Relaxed structures from a DFT study of CH3N(CH)NH2 adsorbed on Ni(111)

They can include metastable forms and reference structures, such as a clean host or a free molecule. Learned potentials proposed many of the starting structures, and made any amorphous part.

A slab (C2H6N2Ni64, net moment 38.6 μB), relaxed in rev-vdW-DF2 with the first 32 atoms held:
74
Lattice="9.8909 0 0 -4.9455 8.5658 0 0 0 25" pbc="T T F"
Ni 0 0 6
Ni 2.473 0 6
Ni 4.946 0 6
Ni 7.418 0 6
Ni -1.236 2.141 6
Ni 1.236 2.141 6
Ni 3.709 2.141 6
Ni 6.182 2.141 6
Ni -2.473 4.283 6
Ni 0 4.283 6
Ni 2.473 4.283 6
Ni 4.946 4.283 6
Ni -3.709 6.424 6
Ni -1.236 6.424 6
Ni 1.236 6.424 6
Ni 3.709 6.424 6
Ni 0 1.428 8.019
Ni 2.473 1.428 8.019
Ni 4.946 1.428 8.019
Ni 7.418 1.428 8.019
Ni -1.236 3.569 8.019
Ni 1.236 3.569 8.019
Ni 3.709 3.569 8.019
Ni 6.182 3.569 8.019
Ni -2.473 5.71 8.019
Ni 0 5.71 8.019
Ni 2.473 5.71 8.019
Ni 4.946 5.71 8.019
Ni -3.709 7.852 8.019
Ni -1.236 7.852 8.019
Ni 1.236 7.852 8.019
Ni 3.709 7.852 8.019
Ni 1.241 0.721 10.036
Ni 3.712 0.727 10.047
Ni 6.185 0.711 10.031
Ni 8.662 0.708 10.027
Ni 0.01 2.847 10.043
Ni 2.477 2.857 10.05
Ni 7.419 2.853 10.026
Ni -1.216 4.98 10.048
Ni 1.235 4.988 10.029
Ni 3.713 4.989 10.029
Ni 6.192 4.984 10.027
Ni -2.464 7.127 10.015
Ni 0 7.135 10.026
Ni 2.481 7.13 10.028
Ni 4.957 7.128 10.023
Ni 4.932 2.843 10.057
Ni 6.192 2.138 12.031
Ni 8.619 2.122 12.017
Ni -2.447 4.273 12.033
Ni 4.967 4.297 12.015
Ni -3.692 6.407 12.029
Ni -1.223 6.405 12.024
Ni 3.733 6.439 12.025
Ni 1.237 6.469 12.014
Ni -2.466 8.507 11.989
Ni 4.938 8.53 12.019
Ni 0.009 8.556 12.024
Ni 2.476 8.563 12.033
Ni 1.193 2.06 12.079
Ni 3.726 2.142 12.136
Ni 0.045 4.245 12.145
Ni 2.496 4.374 12.064
C 1.394 3.89 13.497
N 1.643 2.513 13.941
N 3.084 2.236 14.045
H 1.105 4.537 14.35
H 3.194 1.31 14.482
H 3.529 2.958 14.635
H -0.158 2.277 14.959
C 0.905 2.071 15.133
H 1.037 0.988 15.265
H 1.256 2.618 16.027

A slab (C2H6N2Ni64, net moment 38.4 μB), relaxed in rev-vdW-DF2 with the first 32 atoms held:
74
Lattice="9.8909 0 0 -4.9455 8.5658 0 0 0 25" pbc="T T F"
Ni 0 0 6
Ni 2.473 0 6
Ni 4.946 0 6
Ni 7.418 0 6
Ni -1.236 2.141 6
Ni 1.236 2.141 6
Ni 3.709 2.141 6
Ni 6.182 2.141 6
Ni -2.473 4.283 6
Ni 0 4.283 6
Ni 2.473 4.283 6
Ni 4.946 4.283 6
Ni -3.709 6.424 6
Ni -1.236 6.424 6
Ni 1.236 6.424 6
Ni 3.709 6.424 6
Ni 0 1.428 8.019
Ni 2.473 1.428 8.019
Ni 4.946 1.428 8.019
Ni 7.418 1.428 8.019
Ni -1.236 3.569 8.019
Ni 1.236 3.569 8.019
Ni 3.709 3.569 8.019
Ni 6.182 3.569 8.019
Ni -2.473 5.71 8.019
Ni 0 5.71 8.019
Ni 2.473 5.71 8.019
Ni 4.946 5.71 8.019
Ni -3.709 7.852 8.019
Ni -1.236 7.852 8.019
Ni 1.236 7.852 8.019
Ni 3.709 7.852 8.019
Ni 1.244 0.715 10.026
Ni 3.73 0.706 10.048
Ni 8.659 0.718 10.03
Ni -0.015 2.846 10.047
Ni 4.959 2.849 10.036
Ni 2.469 2.853 10.015
Ni 7.417 2.85 10.044
Ni -1.229 4.997 10.026
Ni 1.23 4.995 10.027
Ni 3.705 4.992 10.022
Ni 6.184 4.994 10.028
Ni -2.465 7.137 10.031
Ni 2.476 7.138 10.029
Ni 4.947 7.134 10.027
Ni 6.193 0.71 10.05
Ni 0.009 7.157 10.058
Ni 1.225 2.138 12.025
Ni 3.667 2.169 11.99
Ni -2.46 4.322 12.019
Ni -0.01 4.266 12.034
Ni 2.46 4.278 12.028
Ni 4.929 4.31 12.019
Ni -3.697 6.423 12.032
Ni -1.229 6.418 12.031
Ni 1.253 6.399 12.017
Ni 3.724 6.397 12.026
Ni -4.892 8.542 12.015
Ni -2.471 8.564 12.024
Ni 8.614 2.122 12.15
Ni 6.142 2.222 12.079
Ni 2.556 8.499 12.066
Ni 0.008 8.554 12.133
C 7.64 1.129 13.5
N 6.323 1.603 13.94
N 5.361 0.493 14.041
H 8.341 1.057 14.355
H 4.504 0.86 14.479
H 0.82 8.312 14.63
H 7.019 3.278 14.961
C 6.31 2.459 15.135
H 5.307 2.885 15.271
H 6.611 1.879 16.027

A slab (C2H6N2Ni64, net moment 38.7 μB), relaxed in rev-vdW-DF2 with the first 32 atoms held:
74
Lattice="9.8909 0 0 -4.9455 8.5658 0 0 0 25" pbc="T T F"
Ni 0 0 6
Ni 2.473 0 6
Ni 4.946 0 6
Ni 7.418 0 6
Ni -1.236 2.141 6
Ni 1.236 2.141 6
Ni 3.709 2.141 6
Ni 6.182 2.141 6
Ni -2.473 4.283 6
Ni 0 4.283 6
Ni 2.473 4.283 6
Ni 4.946 4.283 6
Ni -3.709 6.424 6
Ni -1.236 6.424 6
Ni 1.236 6.424 6
Ni 3.709 6.424 6
Ni 0 1.428 8.019
Ni 2.473 1.428 8.019
Ni 4.946 1.428 8.019
Ni 7.418 1.428 8.019
Ni -1.236 3.569 8.019
Ni 1.236 3.569 8.019
Ni 3.709 3.569 8.019
Ni 6.182 3.569 8.019
Ni -2.473 5.71 8.019
Ni 0 5.71 8.019
Ni 2.473 5.71 8.019
Ni 4.946 5.71 8.019
Ni -3.709 7.852 8.019
Ni -1.236 7.852 8.019
Ni 1.236 7.852 8.019
Ni 3.709 7.852 8.019
Ni 1.247 0.71 10.024
Ni 3.714 0.71 10.027
Ni 6.183 0.709 10.025
Ni 8.66 0.71 10.026
Ni 0.007 2.854 10.029
Ni 2.479 2.86 10.029
Ni 4.95 2.858 10.028
Ni 7.423 2.853 10.029
Ni -1.231 4.99 10.034
Ni 1.255 4.984 10.047
Ni 6.175 4.984 10.04
Ni -2.471 7.129 10.023
Ni 0.007 7.128 10.025
Ni 2.485 7.129 10.046
Ni 4.942 7.128 10.045
Ni 3.715 5 10.057
Ni 0.018 0.023 12.011
Ni 7.411 0.024 12.014
Ni -1.231 2.146 12.032
Ni 1.232 2.132 12.022
Ni 3.715 2.092 12.003
Ni 6.198 2.13 12.024
Ni 0.013 4.276 12.031
Ni 7.413 4.276 12.033
Ni -3.68 6.418 12.005
Ni -1.232 6.416 12.032
Ni 1.217 6.42 12.012
Ni -2.469 8.551 12.028
Ni 0.006 8.551 12.028
Ni 2.497 4.257 12.129
Ni 4.94 4.252 12.122
Ni 3.707 6.477 12.118
C 3.711 4.059 13.622
N 3.787 6.382 14.129
H 3.728 3.088 14.154
H 4.696 6.796 14.4
N 3.704 5.038 14.591
H 3.032 6.94 14.553
C 4.176 4.823 15.948
H 5.263 5.019 16.024
H 3.983 3.782 16.23
H 3.641 5.487 16.643

A slab (C2H6N2Ni64, net moment 38.4 μB), relaxed in rev-vdW-DF2 with the first 32 atoms held:
74
Lattice="9.8909 0 0 -4.9455 8.5658 0 0 0 25" pbc="T T F"
Ni 0 0 6
Ni 2.473 0 6
Ni 4.946 0 6
Ni 7.418 0 6
Ni -1.236 2.141 6
Ni 1.236 2.141 6
Ni 3.709 2.141 6
Ni 6.182 2.141 6
Ni -2.473 4.283 6
Ni 0 4.283 6
Ni 2.473 4.283 6
Ni 4.946 4.283 6
Ni -3.709 6.424 6
Ni -1.236 6.424 6
Ni 1.236 6.424 6
Ni 3.709 6.424 6
Ni 0 1.428 8.019
Ni 2.473 1.428 8.019
Ni 4.946 1.428 8.019
Ni 7.418 1.428 8.019
Ni -1.236 3.569 8.019
Ni 1.236 3.569 8.019
Ni 3.709 3.569 8.019
Ni 6.182 3.569 8.019
Ni -2.473 5.71 8.019
Ni 0 5.71 8.019
Ni 2.473 5.71 8.019
Ni 4.946 5.71 8.019
Ni -3.709 7.852 8.019
Ni -1.236 7.852 8.019
Ni 1.236 7.852 8.019
Ni 3.709 7.852 8.019
Ni 1.238 0.711 10.033
Ni 6.181 0.714 10.032
Ni 8.646 0.708 10.045
Ni 0.01 2.849 10.023
Ni 4.949 2.848 10.046
Ni 7.414 2.847 10.043
Ni -1.226 4.99 10.023
Ni 1.246 4.99 10.018
Ni 3.708 4.999 10.022
Ni 6.19 4.996 10.02
Ni -2.465 7.138 10.027
Ni 0.004 7.133 10.016
Ni 4.947 7.14 10.032
Ni 2.475 7.153 10.046
Ni 3.717 0.715 10.052
Ni 2.501 2.838 10.065
Ni 1.236 2.137 12.032
Ni -1.194 2.154 12.019
Ni -2.454 4.312 12.018
Ni 0.01 4.277 12.027
Ni 2.476 4.292 12.023
Ni 4.947 4.337 11.991
Ni -3.71 6.434 12.033
Ni -1.245 6.403 12.023
Ni 1.238 6.382 12.007
Ni 3.708 6.438 12.031
Ni -2.491 8.549 12.018
Ni 4.928 8.565 12.039
Ni 3.703 2.138 12.143
Ni 6.236 2.217 12.079
Ni -0.015 8.48 12.06
Ni 7.385 0.032 12.155
C 6.041 0.344 13.507
N 5.803 1.727 13.939
N 4.361 2.011 14.046
H 1.336 8.254 14.368
H 4.257 2.935 14.489
H 3.914 1.287 14.631
H 7.606 1.964 14.952
C 6.543 2.169 15.131
H 6.412 3.252 15.265
H 6.196 1.622 16.026

A slab (C2H6N2Ni64, net moment 38.7 μB), relaxed in rev-vdW-DF2 with the first 32 atoms held:
74
Lattice="9.8909 0 0 -4.9455 8.5658 0 0 0 25" pbc="T T F"
Ni 0 0 6
Ni 2.473 0 6
Ni 4.946 0 6
Ni 7.418 0 6
Ni -1.236 2.141 6
Ni 1.236 2.141 6
Ni 3.709 2.141 6
Ni 6.182 2.141 6
Ni -2.473 4.283 6
Ni 0 4.283 6
Ni 2.473 4.283 6
Ni 4.946 4.283 6
Ni -3.709 6.424 6
Ni -1.236 6.424 6
Ni 1.236 6.424 6
Ni 3.709 6.424 6
Ni 0 1.428 8.019
Ni 2.473 1.428 8.019
Ni 4.946 1.428 8.019
Ni 7.418 1.428 8.019
Ni -1.236 3.569 8.019
Ni 1.236 3.569 8.019
Ni 3.709 3.569 8.019
Ni 6.182 3.569 8.019
Ni -2.473 5.71 8.019
Ni 0 5.71 8.019
Ni 2.473 5.71 8.019
Ni 4.946 5.71 8.019
Ni -3.709 7.852 8.019
Ni -1.236 7.852 8.019
Ni 1.236 7.852 8.019
Ni 3.709 7.852 8.019
Ni 1.241 0.715 10.025
Ni 3.724 0.708 10.046
Ni 8.654 0.708 10.028
Ni 4.965 2.845 10.047
Ni 7.418 2.848 10.029
Ni 0.006 2.853 10.027
Ni 2.485 2.854 10.025
Ni -1.228 4.99 10.024
Ni 1.245 4.999 10.023
Ni 3.717 4.995 10.035
Ni 6.186 4.991 10.029
Ni -2.467 7.135 10.026
Ni 0.007 7.146 10.045
Ni 4.949 7.135 10.029
Ni 2.48 7.15 10.04
Ni 6.182 0.707 10.057
Ni 1.252 2.143 12.028
Ni -1.19 2.161 12.003
Ni 3.703 2.16 12.012
Ni -2.466 4.291 12.022
Ni 0.015 4.287 12.028
Ni 2.482 4.284 12.032
Ni 4.958 4.275 12.031
Ni -1.248 6.397 12.011
Ni 1.257 6.402 12.005
Ni 3.713 6.433 12.033
Ni 6.181 6.417 12.032
Ni -4.928 8.557 12.024
Ni -2.497 8.56 12.014
Ni 7.442 0.02 12.121
Ni 6.216 2.133 12.13
Ni -0.046 8.541 12.118
C 6.995 1.18 13.622
N 0.076 8.516 14.128
H 7.844 1.649 14.154
H 0.174 7.521 14.397
H 4.161 0.323 14.555
N 6.145 0.694 14.592
C 6.575 0.378 15.943
H 2.008 7.906 16.005
H 7.38 1.066 16.229
H 5.736 0.499 16.644
